Relaxed structures from a DFT study of interstitial He at the antiphase boundary on (110) in GaSb (F-43m)

They can include metastable forms, forms that only their symmetry keeps from distorting, and reference structures, such as a clean host or a free molecule. Many lattices were held, and may come from another functional. Learned potentials proposed many of the starting structures, and made any amorphous part.

A periodic cell with the fault and a point defect at one site (64 Ga, 1 He and 64 Sb atoms), relaxed in r2SCAN:
129
Lattice="8.673 -6.1327 0 8.673 6.1327 0 0 0 34.7238" pbc="T T T"
Ga 6.507 -3.013 1.075
Ga 10.842 -3.013 1.075
Sb 4.338 -1.481 1.068
Sb 8.675 -1.479 1.067
Sb 13.012 -1.482 1.069
Ga 6.506 3.118 1.072
Ga 10.843 3.118 1.072
Sb 8.675 4.651 1.072
Ga 8.675 -6.083 3.24
Sb 6.507 -4.55 3.241
Sb 10.844 -4.55 3.241
Ga 4.339 0.05 3.237
Ga 8.676 0.05 3.237
Ga 13.012 0.049 3.237
Sb 6.507 1.583 3.239
Sb 10.844 1.583 3.239
Ga 6.508 -2.992 5.392
Ga 10.844 -2.991 5.392
Sb 4.339 -1.464 5.414
Sb 8.676 -1.464 5.414
Sb 13.012 -1.464 5.414
Ga 6.507 3.141 5.391
Ga 10.844 3.141 5.391
Sb 8.676 4.667 5.415
Sb 2.17 1.501 7.496
Sb 6.506 1.501 7.495
Sb 10.843 1.501 7.495
Sb 15.179 1.501 7.496
Ga 4.338 -0.05 7.677
Ga 8.674 -0.05 7.677
Ga 13.011 -0.05 7.678
Ga 8.675 6.082 7.678
Ga 4.337 -1.474 9.647
Ga 8.673 -1.474 9.647
Ga 13.01 -1.475 9.648
Ga 8.674 4.658 9.647
Sb 6.505 -3.027 9.831
Sb 10.842 -3.027 9.831
Sb 6.505 3.105 9.831
Sb 10.842 3.105 9.831
Sb 4.336 -0.063 11.912
Sb 8.673 -0.063 11.913
Sb 13.01 -0.063 11.912
Ga 2.168 1.465 11.936
Ga 6.504 1.464 11.935
Ga 10.841 1.464 11.935
Ga 15.178 1.465 11.936
Sb 8.673 6.07 11.911
Sb 6.503 -3.111 14.088
Sb 10.84 -3.11 14.087
Ga 4.335 -1.577 14.09
Ga 8.671 -1.578 14.09
Ga 13.008 -1.577 14.09
Sb 6.503 3.022 14.087
Sb 10.84 3.022 14.087
Ga 8.672 4.555 14.088
Sb 4.334 -0.047 16.259
Sb 8.671 -0.048 16.259
Sb 13.008 -0.048 16.259
Ga 2.166 1.486 16.254
Ga 6.503 1.485 16.254
Ga 10.839 1.485 16.254
Ga 15.175 1.486 16.255
Sb 8.671 6.086 16.255
Sb 6.501 -3.115 18.422
Sb 10.838 -3.114 18.422
Ga 4.332 -1.582 18.424
Ga 8.669 -1.582 18.426
Ga 13.008 -1.583 18.425
Sb 6.503 3.017 18.421
Sb 10.838 3.017 18.421
Ga 8.67 4.551 18.42
Sb 4.331 -0.048 20.592
Sb 8.67 -0.047 20.594
Sb 13.009 -0.049 20.592
Ga 2.165 1.488 20.591
Ga 6.499 1.483 20.589
Ga 10.841 1.483 20.588
Ga 15.175 1.487 20.591
Sb 8.671 6.085 20.586
Ga 4.335 -1.605 22.745
Ga 8.67 -1.605 22.745
Ga 13.007 -1.605 22.746
Ga 8.672 4.505 22.719
Sb 6.502 -3.133 22.769
Sb 10.839 -3.132 22.769
Sb 6.497 2.993 22.766
Sb 10.845 2.992 22.766
Sb 8.673 -6.126 24.811
Sb 4.333 0.039 24.847
Sb 8.672 0.039 24.849
Sb 13.012 0.039 24.848
Ga 6.508 -4.544 25.035
Ga 10.837 -4.544 25.035
Ga 6.503 1.588 25.037
Ga 10.841 1.588 25.037
Ga 6.472 -3.095 27.011
Ga 10.874 -3.096 27.011
Ga 6.513 3.011 27.009
Ga 10.832 3.011 27.008
He 8.665 -4.585 27.139
Sb 4.314 -1.55 27.194
Sb 8.674 -1.551 27.189
Sb 13.032 -1.55 27.195
Sb 8.673 4.567 27.192
Ga 8.673 -6.075 29.341
Sb 6.499 -4.524 29.291
Sb 10.847 -4.525 29.289
Ga 4.336 0.081 29.308
Ga 8.673 0.079 29.298
Ga 13.01 0.081 29.308
Sb 6.505 1.604 29.278
Sb 10.841 1.605 29.278
Ga 6.503 -3.015 31.466
Ga 10.844 -3.015 31.465
Sb 4.337 -1.481 31.458
Sb 8.673 -1.482 31.452
Sb 13.01 -1.481 31.458
Ga 6.499 3.111 31.461
Ga 10.848 3.11 31.461
Sb 8.674 4.634 31.478
Ga 8.674 -6.079 33.633
Sb 6.507 -4.547 33.633
Sb 10.842 -4.546 33.632
Ga 4.335 0.051 33.625
Ga 8.674 0.051 33.62
Ga 13.013 0.051 33.625
Sb 6.504 1.583 33.629
Sb 10.845 1.582 33.63

A periodic cell with the fault and a point defect at one site (64 Ga, 1 He and 64 Sb atoms), relaxed in r2SCAN:
129
Lattice="8.673 -6.1327 0 8.673 6.1327 0 0 0 34.7238" pbc="T T T"
Ga 6.506 -3.02 1.072
Ga 10.842 -3.019 1.073
Sb 4.338 -1.487 1.068
Sb 8.674 -1.486 1.067
Sb 13.011 -1.486 1.067
Ga 6.506 3.113 1.072
Ga 10.843 3.113 1.072
Sb 8.675 4.646 1.068
Ga 8.676 -6.089 3.237
Sb 6.507 -4.555 3.239
Sb 10.844 -4.555 3.239
Ga 4.339 0.044 3.237
Ga 8.675 0.044 3.236
Ga 13.012 0.044 3.237
Sb 6.507 1.578 3.238
Sb 10.844 1.577 3.238
Ga 6.508 -2.996 5.39
Ga 10.844 -2.995 5.39
Sb 4.34 -1.469 5.414
Sb 8.676 -1.468 5.414
Sb 13.013 -1.468 5.414
Ga 6.508 3.137 5.39
Ga 10.844 3.137 5.39
Sb 8.676 4.664 5.414
Sb 2.171 1.499 7.494
Sb 6.507 1.499 7.495
Sb 10.844 1.499 7.495
Sb 15.181 1.499 7.495
Ga 4.339 -0.053 7.677
Ga 8.676 -0.053 7.677
Ga 13.012 -0.053 7.678
Ga 8.675 6.079 7.677
Ga 4.338 -1.477 9.647
Ga 8.675 -1.476 9.648
Ga 13.011 -1.477 9.648
Ga 8.675 4.656 9.648
Sb 6.506 -3.03 9.831
Sb 10.843 -3.03 9.83
Sb 6.506 3.103 9.831
Sb 10.843 3.103 9.831
Sb 4.337 -0.065 11.912
Sb 8.674 -0.064 11.913
Sb 13.011 -0.064 11.913
Ga 2.169 1.463 11.934
Ga 6.505 1.463 11.936
Ga 10.842 1.463 11.936
Ga 15.179 1.463 11.936
Sb 8.674 6.067 11.912
Sb 6.505 -3.111 14.087
Sb 10.841 -3.11 14.084
Ga 4.336 -1.578 14.09
Ga 8.672 -1.576 14.091
Ga 13.009 -1.576 14.092
Sb 6.503 3.022 14.087
Sb 10.841 3.021 14.088
Ga 8.673 4.554 14.09
Ga 2.166 1.485 16.248
Sb 4.334 -0.048 16.258
Sb 8.67 -0.044 16.258
Sb 13.009 -0.044 16.259
Ga 6.501 1.487 16.255
Ga 10.84 1.488 16.258
Ga 15.178 1.487 16.255
Sb 8.671 6.084 16.258
Sb 6.502 -3.114 18.423
Sb 10.839 -3.101 18.404
Ga 4.336 -1.581 18.425
Ga 8.667 -1.576 18.426
Ga 13.012 -1.576 18.427
Sb 6.502 3.017 18.423
Sb 10.839 3.019 18.426
Ga 8.669 4.551 18.425
Sb 4.338 -0.052 20.592
Sb 8.67 -0.046 20.597
Sb 13.007 -0.046 20.597
Ga 2.166 1.507 20.564
Ga 6.499 1.483 20.59
Ga 10.839 1.485 20.596
Ga 15.178 1.483 20.589
Sb 8.666 6.081 20.591
Sb 6.525 -3.152 22.778
Sb 10.838 -3.126 22.773
Ga 4.367 -1.63 22.754
Ga 8.675 -1.601 22.752
Ga 13.001 -1.601 22.752
He 2.163 -0.056 22.777
Sb 6.48 2.982 22.778
Sb 10.84 2.989 22.776
Ga 8.64 4.503 22.754
Sb 8.66 -6.107 24.873
Sb 4.341 0.024 24.874
Sb 8.67 0.032 24.862
Sb 13.005 0.031 24.862
Ga 10.838 1.583 25.042
Ga 6.5 -4.553 25.053
Ga 10.837 -4.535 25.062
Ga 6.5 1.579 25.051
Ga 6.502 -3.126 27.02
Ga 10.839 -3.115 27.03
Ga 6.502 3.006 27.019
Ga 10.839 3.004 27.016
Sb 4.334 -1.575 27.208
Sb 8.667 -1.569 27.201
Sb 13.011 -1.569 27.201
Sb 8.67 4.557 27.207
Ga 8.672 -6.066 29.308
Sb 6.505 -4.538 29.285
Sb 10.839 -4.537 29.287
Ga 4.333 0.067 29.308
Ga 8.669 0.07 29.305
Ga 13.009 0.069 29.306
Sb 6.5 1.596 29.284
Sb 10.84 1.594 29.282
Ga 6.504 -3.023 31.462
Ga 10.84 -3.023 31.464
Sb 4.335 -1.491 31.459
Sb 8.672 -1.489 31.456
Sb 13.008 -1.49 31.457
Ga 6.504 3.11 31.462
Ga 10.84 3.108 31.46
Sb 8.673 4.643 31.459
Ga 8.674 -6.087 33.626
Sb 6.505 -4.554 33.629
Sb 10.841 -4.553 33.631
Ga 4.337 0.046 33.625
Ga 8.673 0.046 33.624
Ga 13.01 0.046 33.624
Sb 6.505 1.579 33.629
Sb 10.842 1.579 33.629

A periodic cell with the fault and a point defect at one site (64 Ga, 1 He and 64 Sb atoms), relaxed in r2SCAN:
129
Lattice="8.673 -6.1327 0 8.673 6.1327 0 0 0 34.7238" pbc="T T T"
Ga 6.505 -3.018 1.069
Ga 10.877 -3.045 1.07
Sb 4.292 -1.52 1.066
Sb 8.718 -1.518 1.067
Sb 13.019 -1.483 1.066
He 6.499 0.045 1.067
Ga 6.507 3.112 1.069
Ga 10.807 3.087 1.07
Sb 8.667 4.651 1.067
Ga 8.674 -6.085 3.238
Sb 6.505 -4.553 3.238
Sb 10.849 -4.561 3.247
Ga 4.343 0.04 3.239
Ga 8.67 0.039 3.241
Ga 13.01 0.048 3.237
Sb 10.836 1.573 3.248
Sb 6.507 1.613 3.287
Ga 6.505 -2.993 5.392
Ga 10.841 -2.991 5.393
Sb 4.338 -1.465 5.421
Sb 8.672 -1.466 5.422
Sb 13.003 -1.454 5.424
Ga 10.842 3.142 5.394
Ga 6.504 3.167 5.428
Sb 8.679 4.678 5.423
Sb 2.17 1.509 7.503
Sb 6.504 1.507 7.511
Sb 10.837 1.509 7.503
Sb 15.177 1.506 7.5
Ga 4.335 -0.048 7.683
Ga 8.672 -0.048 7.683
Ga 13.005 -0.041 7.686
Ga 8.675 6.091 7.686
Ga 4.335 -1.469 9.655
Ga 8.671 -1.47 9.655
Ga 13.008 -1.468 9.655
Ga 8.671 4.665 9.655
Sb 6.503 -3.023 9.835
Sb 10.841 -3.021 9.837
Sb 6.503 3.112 9.843
Sb 10.839 3.111 9.838
Sb 4.334 -0.058 11.919
Sb 8.671 -0.058 11.919
Sb 13.007 -0.057 11.92
Ga 2.166 1.47 11.941
Ga 6.503 1.47 11.944
Ga 10.839 1.47 11.941
Ga 15.176 1.471 11.94
Sb 8.671 6.076 11.92
Sb 6.502 -3.107 14.094
Sb 10.839 -3.107 14.094
Ga 4.334 -1.574 14.096
Ga 8.671 -1.573 14.096
Ga 13.007 -1.573 14.097
Sb 6.502 3.026 14.096
Sb 10.839 3.026 14.094
Ga 8.671 4.56 14.096
Sb 4.334 -0.045 16.265
Sb 8.67 -0.045 16.265
Sb 13.007 -0.044 16.265
Ga 2.166 1.488 16.26
Ga 6.502 1.488 16.26
Ga 10.838 1.489 16.26
Ga 15.175 1.489 16.259
Sb 8.67 6.088 16.265
Sb 6.502 -3.114 18.428
Sb 10.838 -3.114 18.428
Ga 4.334 -1.581 18.431
Ga 8.67 -1.581 18.431
Ga 13.007 -1.58 18.43
Sb 6.502 3.019 18.428
Sb 10.838 3.019 18.428
Ga 8.67 4.552 18.43
Sb 4.334 -0.048 20.599
Sb 8.67 -0.048 20.599
Sb 13.007 -0.047 20.599
Ga 2.166 1.487 20.596
Ga 6.502 1.486 20.595
Ga 10.838 1.487 20.596
Ga 15.175 1.487 20.597
Sb 8.67 6.086 20.599
Ga 8.672 -1.608 22.75
Ga 13.008 -1.607 22.749
Ga 8.672 4.525 22.749
Sb 6.504 -3.135 22.776
Sb 10.84 -3.135 22.775
Ga 4.336 -1.608 22.75
Sb 6.503 2.999 22.772
Sb 10.84 2.998 22.775
Sb 8.672 -6.101 24.854
Sb 4.336 0.031 24.855
Sb 8.672 0.031 24.855
Sb 13.009 0.032 24.854
Ga 6.504 -4.549 25.04
Ga 10.841 -4.549 25.039
Ga 6.504 1.584 25.034
Ga 10.84 1.584 25.039
Ga 6.505 -3.125 27.01
Ga 10.842 -3.123 27.007
Ga 6.504 3.01 27.001
Ga 10.839 3.011 27.007
Sb 4.336 -1.572 27.191
Sb 8.673 -1.571 27.191
Sb 13.009 -1.57 27.19
Sb 8.672 4.564 27.191
Ga 8.677 -6.058 29.293
Sb 6.505 -4.536 29.275
Sb 10.845 -4.533 29.273
Ga 4.337 0.068 29.295
Ga 8.674 0.068 29.296
Ga 13.007 0.074 29.292
Sb 6.506 1.595 29.262
Sb 10.839 1.6 29.273
Sb 4.338 -1.49 31.449
Sb 8.673 -1.49 31.449
Sb 13.004 -1.479 31.445
Ga 6.505 3.136 31.416
Sb 8.68 4.654 31.446
Ga 6.505 -3.025 31.453
Ga 10.841 -3.023 31.453
Ga 10.842 3.111 31.452
Ga 8.674 -6.084 33.62
Sb 6.506 -4.552 33.625
Sb 10.848 -4.56 33.617
Ga 4.343 0.042 33.618
Ga 8.67 0.042 33.617
Ga 13.011 0.048 33.62
Sb 6.507 1.614 33.576
Sb 10.837 1.573 33.616

A periodic cell with the fault and a point defect at one site (64 Ga, 1 He and 64 Sb atoms), relaxed in r2SCAN:
129
Lattice="8.673 -6.1327 0 8.673 6.1327 0 0 0 34.7238" pbc="T T T"
Ga 6.501 -3.018 1.075
Ga 10.839 -3.019 1.073
Sb 4.334 -1.485 1.07
Sb 8.67 -1.487 1.07
Sb 13.007 -1.485 1.069
Ga 6.503 3.115 1.075
Ga 10.839 3.115 1.08
Sb 8.671 4.648 1.071
Ga 8.67 -6.087 3.24
Sb 6.502 -4.554 3.242
Sb 10.839 -4.553 3.241
Ga 4.333 0.046 3.239
Ga 8.669 0.045 3.239
Ga 13.006 0.045 3.239
Sb 6.502 1.579 3.242
Sb 10.838 1.579 3.245
Ga 6.503 -2.994 5.392
Ga 10.839 -2.994 5.392
Sb 4.335 -1.467 5.417
Sb 8.67 -1.467 5.417
Sb 13.007 -1.467 5.417
Ga 6.503 3.139 5.393
Ga 10.84 3.139 5.394
Sb 8.671 4.666 5.417
Sb 2.168 1.5 7.497
Sb 6.504 1.5 7.498
Sb 10.841 1.501 7.498
Sb 15.177 1.5 7.498
Ga 4.336 -0.052 7.68
Ga 8.673 -0.052 7.68
Ga 13.009 -0.052 7.68
Ga 8.673 6.081 7.68
Ga 4.337 -1.475 9.651
Ga 8.673 -1.475 9.65
Ga 13.01 -1.476 9.65
Ga 8.673 4.658 9.65
Sb 6.505 -3.029 9.833
Sb 10.842 -3.029 9.833
Sb 6.505 3.104 9.833
Sb 10.842 3.104 9.833
Sb 4.338 -0.063 11.915
Sb 8.674 -0.064 11.915
Sb 13.011 -0.064 11.915
Ga 2.17 1.464 11.937
Ga 6.507 1.464 11.937
Ga 10.843 1.464 11.937
Ga 15.179 1.464 11.937
Sb 8.674 6.069 11.915
Sb 6.508 -3.111 14.09
Sb 10.844 -3.111 14.09
Ga 4.34 -1.577 14.093
Ga 8.676 -1.578 14.092
Ga 13.013 -1.578 14.092
Sb 6.508 3.022 14.09
Sb 10.845 3.022 14.088
Ga 8.676 4.555 14.093
Sb 4.341 -0.047 16.261
Sb 8.678 -0.048 16.26
Sb 13.014 -0.048 16.26
Ga 2.173 1.486 16.257
Ga 6.51 1.485 16.257
Ga 10.846 1.485 16.253
Ga 15.182 1.485 16.256
Sb 8.678 6.085 16.262
Sb 6.509 -3.116 18.424
Sb 10.846 -3.116 18.425
Ga 4.342 -1.582 18.427
Ga 8.678 -1.583 18.426
Ga 13.014 -1.583 18.426
Sb 6.51 3.018 18.424
Sb 10.847 3.017 18.42
Ga 8.678 4.551 18.428
Sb 8.676 -0.052 20.595
Sb 13.014 -0.052 20.595
Sb 4.343 -0.046 20.593
Ga 2.172 1.485 20.595
Ga 6.512 1.487 20.592
Ga 10.845 1.479 20.583
Ga 15.179 1.486 20.592
Sb 8.675 6.087 20.594
Ga 4.344 -1.603 22.745
Ga 8.674 -1.611 22.747
Ga 13.012 -1.611 22.747
Sb 10.843 3.012 22.745
Ga 8.668 4.531 22.747
Sb 6.507 -3.137 22.772
Sb 10.843 -3.138 22.773
Sb 6.507 2.995 22.772
Sb 8.674 -6.099 24.854
Sb 4.336 0.032 24.854
Sb 8.672 0.02 24.852
Sb 13.013 0.02 24.852
Ga 6.499 -4.559 25.032
Ga 10.842 -4.547 25.043
Ga 6.513 1.572 25.032
Ga 10.842 1.615 25.003
Ga 6.47 -3.149 27.011
Ga 10.842 -3.126 27.017
Ga 6.54 2.982 27.011
Ga 10.841 3.016 27.012
He 10.845 0.033 27.061
Sb 4.33 -1.564 27.197
Sb 8.628 -1.606 27.194
Sb 13.056 -1.606 27.194
Sb 8.679 4.57 27.194
Ga 8.67 -6.062 29.304
Sb 6.497 -4.542 29.286
Sb 10.841 -4.539 29.282
Ga 4.338 0.07 29.305
Ga 8.68 0.061 29.301
Ga 13.004 0.061 29.301
Sb 6.512 1.589 29.287
Sb 10.842 1.629 29.316
Ga 6.504 -3.023 31.462
Ga 10.84 -3.025 31.461
Sb 4.339 -1.483 31.46
Sb 8.673 -1.489 31.458
Sb 13.007 -1.491 31.457
Ga 6.503 3.109 31.462
Ga 10.838 3.129 31.489
Sb 8.666 4.651 31.462
Ga 8.668 -6.082 33.629
Sb 6.5 -4.551 33.631
Sb 10.839 -4.553 33.63
Ga 8.67 0.046 33.626
Ga 13.007 0.046 33.624
Ga 4.337 0.05 33.628
Sb 6.504 1.582 33.632
Sb 10.838 1.579 33.639

A periodic cell with the fault and a point defect at one site (64 Ga, 1 He and 64 Sb atoms), relaxed in r2SCAN:
129
Lattice="8.673 -6.1327 0 8.673 6.1327 0 0 0 34.7238" pbc="T T T"
Ga 6.507 -3.016 1.064
Ga 10.843 -3.017 1.06
Sb 4.337 -1.485 1.061
Sb 8.675 -1.483 1.061
Sb 13.011 -1.483 1.061
Ga 6.505 3.116 1.064
Ga 10.842 3.114 1.066
Sb 8.675 4.648 1.062
Ga 8.674 -6.087 3.231
Sb 6.508 -4.55 3.232
Sb 10.842 -4.552 3.226
Ga 4.337 0.045 3.231
Ga 8.671 0.05 3.229
Ga 13.014 0.051 3.228
Sb 6.503 1.582 3.232
Sb 10.842 1.58 3.234
Ga 6.504 -2.994 5.385
Ga 10.843 -2.971 5.358
Sb 4.336 -1.467 5.409
Sb 8.668 -1.459 5.407
Sb 13.017 -1.459 5.406
Ga 6.506 3.138 5.385
Ga 10.842 3.138 5.386
Sb 8.674 4.666 5.409
Sb 2.169 1.531 7.452
Sb 6.504 1.496 7.488
Sb 10.842 1.496 7.491
Sb 15.181 1.496 7.488
Ga 4.333 -0.053 7.674
Ga 8.673 -0.053 7.677
Ga 13.011 -0.053 7.677
Ga 8.678 6.079 7.674
Ga 8.682 -1.475 9.649
Ga 13.001 -1.475 9.65
Ga 4.37 -1.501 9.65
Ga 8.639 4.631 9.65
Sb 6.527 -3.047 9.834
Sb 10.841 -3.031 9.83
He 2.164 -0.017 9.781
Sb 6.482 3.085 9.834
Sb 10.841 3.088 9.83
Sb 4.342 -0.07 11.928
Sb 8.674 -0.068 11.918
Sb 13.008 -0.068 11.919
Ga 6.505 1.456 11.95
Ga 10.841 1.459 11.938
Ga 15.177 1.456 11.949
Sb 8.667 6.062 11.929
Ga 2.168 1.48 11.98
Sb 6.503 -3.113 14.097
Sb 10.841 -3.095 14.118
Ga 4.337 -1.579 14.104
Ga 8.666 -1.573 14.102
Ga 13.016 -1.573 14.102
Sb 6.504 3.019 14.098
Sb 10.84 3.021 14.091
Ga 8.67 4.553 14.104
Sb 4.335 -0.048 16.272
Sb 8.67 -0.044 16.27
Sb 13.01 -0.043 16.27
Ga 2.166 1.484 16.273
Ga 6.501 1.487 16.266
Ga 10.84 1.488 16.259
Ga 15.179 1.488 16.265
Sb 8.671 6.085 16.271
Sb 6.503 -3.113 18.433
Sb 10.839 -3.113 18.436
Ga 4.333 -1.582 18.438
Ga 8.671 -1.58 18.435
Ga 13.008 -1.58 18.435
Sb 6.502 3.019 18.433
Sb 10.839 3.017 18.43
Ga 8.672 4.551 18.437
Sb 4.334 -0.047 20.605
Sb 8.671 -0.046 20.603
Sb 13.007 -0.047 20.603
Ga 2.166 1.486 20.603
Ga 6.502 1.487 20.6
Ga 10.839 1.487 20.599
Ga 15.176 1.486 20.6
Sb 8.671 6.085 20.604
Sb 6.503 -3.134 22.778
Sb 10.839 -3.133 22.779
Ga 4.334 -1.608 22.755
Ga 8.671 -1.607 22.753
Ga 13.007 -1.607 22.753
Sb 6.502 2.999 22.778
Sb 10.839 2.999 22.777
Ga 8.671 4.525 22.754
Sb 8.671 -6.101 24.858
Sb 4.335 0.032 24.859
Sb 8.671 0.032 24.858
Sb 13.008 0.032 24.858
Ga 6.503 -4.548 25.041
Ga 10.839 -4.548 25.042
Ga 6.503 1.585 25.042
Ga 10.84 1.585 25.041
Ga 6.503 -3.123 27.011
Ga 10.84 -3.123 27.011
Ga 6.503 3.01 27.011
Ga 10.84 3.01 27.011
Sb 4.335 -1.57 27.195
Sb 8.672 -1.57 27.194
Sb 13.008 -1.57 27.194
Sb 8.672 4.563 27.195
Ga 8.672 -6.062 29.298
Sb 6.504 -4.535 29.276
Sb 10.841 -4.535 29.275
Ga 4.336 0.07 29.299
Ga 8.672 0.071 29.298
Ga 13.009 0.071 29.298
Sb 6.504 1.598 29.276
Sb 10.841 1.598 29.276
Sb 8.673 -1.487 31.45
Ga 6.505 -3.021 31.454
Ga 10.842 -3.02 31.452
Sb 4.337 -1.488 31.45
Sb 13.01 -1.487 31.45
Ga 6.505 3.112 31.454
Ga 10.842 3.112 31.454
Sb 8.673 4.645 31.45
Ga 8.675 -6.085 33.618
Sb 6.506 -4.552 33.622
Sb 10.843 -4.552 33.619
Ga 4.338 0.047 33.618
Ga 8.674 0.048 33.618
Ga 13.011 0.048 33.617
Sb 6.506 1.581 33.622
Sb 10.843 1.581 33.622

A periodic cell with the fault and a point defect at one site (64 Ga, 1 He and 64 Sb atoms), relaxed in r2SCAN:
129
Lattice="8.673 -6.1327 0 8.673 6.1327 0 0 0 34.7238" pbc="T T T"
Ga 6.506 -3.02 1.068
Ga 10.843 -3.02 1.067
Sb 4.338 -1.487 1.065
Sb 8.674 -1.487 1.064
Sb 13.011 -1.487 1.065
Ga 6.506 3.113 1.068
Ga 10.843 3.113 1.068
Sb 8.674 4.646 1.064
Ga 8.674 -6.087 3.232
Sb 6.506 -4.553 3.236
Sb 10.842 -4.553 3.236
Ga 4.338 0.046 3.232
Ga 8.674 0.046 3.231
Ga 13.01 0.046 3.232
Sb 6.506 1.58 3.236
Sb 10.842 1.58 3.236
Ga 6.505 -2.992 5.386
Ga 10.842 -2.992 5.385
Sb 4.337 -1.465 5.411
Sb 8.673 -1.465 5.409
Sb 13.01 -1.465 5.411
Ga 6.506 3.141 5.386
Ga 10.842 3.141 5.386
Sb 8.674 4.669 5.412
Sb 2.168 1.503 7.491
Sb 6.505 1.504 7.492
Sb 10.841 1.504 7.492
Sb 15.177 1.503 7.49
Ga 4.338 -0.048 7.673
Ga 8.673 -0.049 7.671
Ga 13.008 -0.049 7.674
Ga 8.673 6.083 7.675
Ga 4.339 -1.472 9.643
Ga 8.672 -1.477 9.637
Ga 13.006 -1.473 9.643
Ga 8.673 4.661 9.647
Sb 6.504 -3.029 9.827
Sb 10.84 -3.029 9.828
Sb 6.502 3.109 9.826
Sb 10.843 3.109 9.826
Sb 4.336 -0.063 11.909
Sb 13.008 -0.063 11.909
Sb 8.673 -0.047 11.889
Ga 2.168 1.464 11.932
Ga 6.499 1.471 11.932
Ga 10.846 1.472 11.932
Ga 15.176 1.464 11.932
Sb 8.672 6.069 11.913
Sb 6.5 -3.115 14.081
Sb 10.843 -3.115 14.082
Ga 4.338 -1.581 14.083
Ga 8.672 -1.554 14.058
Ga 13.006 -1.582 14.084
Sb 6.504 3.023 14.088
Sb 10.841 3.023 14.088
Ga 8.672 4.553 14.092
He 8.666 -3.114 16.262
Sb 4.358 -0.064 16.263
Sb 12.987 -0.065 16.264
Sb 8.673 -0.04 16.262
Ga 2.2 1.462 16.259
Ga 6.51 1.491 16.259
Ga 10.836 1.491 16.259
Ga 15.145 1.462 16.259
Sb 8.672 6.076 16.264
Sb 6.5 -3.119 18.437
Sb 10.843 -3.119 18.437
Ga 4.337 -1.588 18.44
Ga 13.006 -1.587 18.441
Sb 6.504 3.017 18.432
Sb 10.84 3.017 18.432
Ga 8.672 4.549 18.432
Ga 8.671 -1.559 18.464
Sb 4.335 -0.049 20.605
Sb 8.671 -0.033 20.625
Sb 13.008 -0.048 20.605
Ga 2.168 1.486 20.604
Ga 6.498 1.492 20.604
Ga 10.844 1.491 20.604
Ga 15.176 1.486 20.604
Sb 8.672 6.085 20.601
Sb 6.503 -3.135 22.782
Sb 10.839 -3.135 22.782
Ga 4.336 -1.606 22.757
Ga 8.671 -1.609 22.763
Ga 13.006 -1.606 22.757
Sb 6.502 3.001 22.782
Sb 10.841 3.001 22.782
Ga 8.671 4.527 22.752
Sb 8.671 -6.101 24.86
Sb 4.335 0.032 24.861
Sb 8.671 0.032 24.865
Sb 13.007 0.032 24.862
Ga 6.503 -4.549 25.045
Ga 10.839 -4.549 25.045
Ga 6.503 1.585 25.045
Ga 10.839 1.585 25.044
Ga 6.503 -3.126 27.015
Ga 10.84 -3.126 27.015
Ga 6.503 3.009 27.015
Ga 10.839 3.008 27.015
Sb 4.335 -1.572 27.197
Sb 8.671 -1.572 27.2
Sb 13.007 -1.572 27.197
Sb 8.671 4.562 27.196
Ga 8.672 -6.065 29.3
Sb 6.504 -4.538 29.28
Sb 10.841 -4.537 29.28
Ga 4.336 0.068 29.301
Ga 8.672 0.068 29.302
Ga 13.008 0.068 29.301
Sb 6.504 1.596 29.279
Sb 10.84 1.596 29.279
Ga 6.505 -3.024 31.458
Ga 10.842 -3.024 31.457
Sb 4.337 -1.49 31.453
Sb 8.673 -1.49 31.454
Sb 13.01 -1.49 31.453
Ga 6.505 3.109 31.457
Ga 10.842 3.109 31.457
Sb 8.673 4.643 31.453
Ga 8.674 -6.088 33.62
Sb 6.506 -4.555 33.625
Sb 10.843 -4.555 33.625
Ga 4.338 0.045 33.62
Ga 8.674 0.045 33.621
Ga 13.01 0.045 33.621
Sb 6.506 1.578 33.625
Sb 10.842 1.578 33.625
